Relaxed structures: I4/mmm TiAl3(112) on F-43m BN(110)

2 cells of TiAl3(112) on 6 of BN(110), with [11-1] along [1-10]; the film is strained by +1.0% and +0.4% in the plane and +0.0% along its normal. The learned potential PET-MAD placed the film on the substrate, for up to three pairs of terminations. DFT then relaxed up to 6 Å on each side of the interface, with the rest of the substrate held and the rest of the film rigid, and the same atoms of each slab alone.

The strained slab of I4/mmm TiAl3(112) alone (36 Al and 12 Ti atoms), relaxed in r2SCAN+rVV10:
48
Lattice="5.1061 0 0 0 10.8317 0 0 0 25.6" pbc="T T F"
Al 3.964 3.699 7.008
Al 3.963 9.115 7.008
Al 1.263 2.296 7.102
Al 1.263 5.102 7.101
Al 1.263 7.712 7.101
Al 1.263 10.518 7.101
Ti 3.77 0.991 7.191
Ti 3.77 6.407 7.191
Ti 2.352 3.699 9.326
Ti 2.352 9.115 9.326
Al 2.317 0.991 9.416
Al 4.893 2.34 9.378
Al 4.893 5.058 9.378
Al 2.317 6.407 9.416
Al 4.893 7.755 9.378
Al 4.893 10.474 9.378
Ti 0.879 0.991 11.662
Al 3.432 2.345 11.662
Al 0.879 3.699 11.662
Al 3.432 5.053 11.662
Ti 0.879 6.407 11.662
Al 3.432 7.761 11.662
Al 0.879 9.114 11.662
Al 3.432 10.468 11.662
Al 4.53 0.991 13.942
Al 1.977 2.345 13.942
Ti 4.53 3.699 13.942
Al 1.977 5.053 13.942
Al 4.53 6.407 13.942
Al 1.977 7.761 13.942
Ti 4.53 9.114 13.942
Al 1.977 10.468 13.942
Al 0.513 2.348 16.218
Al 3.091 3.699 16.183
Al 0.515 5.049 16.218
Al 0.513 7.764 16.218
Al 3.091 9.115 16.183
Al 0.515 10.465 16.218
Ti 3.058 0.991 16.255
Ti 3.058 6.407 16.255
Ti 1.636 3.702 18.43
Ti 1.636 9.118 18.43
Al 1.422 0.996 18.535
Al 4.118 2.386 18.485
Al 4.119 5.019 18.483
Al 1.422 6.411 18.535
Al 4.118 7.802 18.485
Al 4.119 10.435 18.483
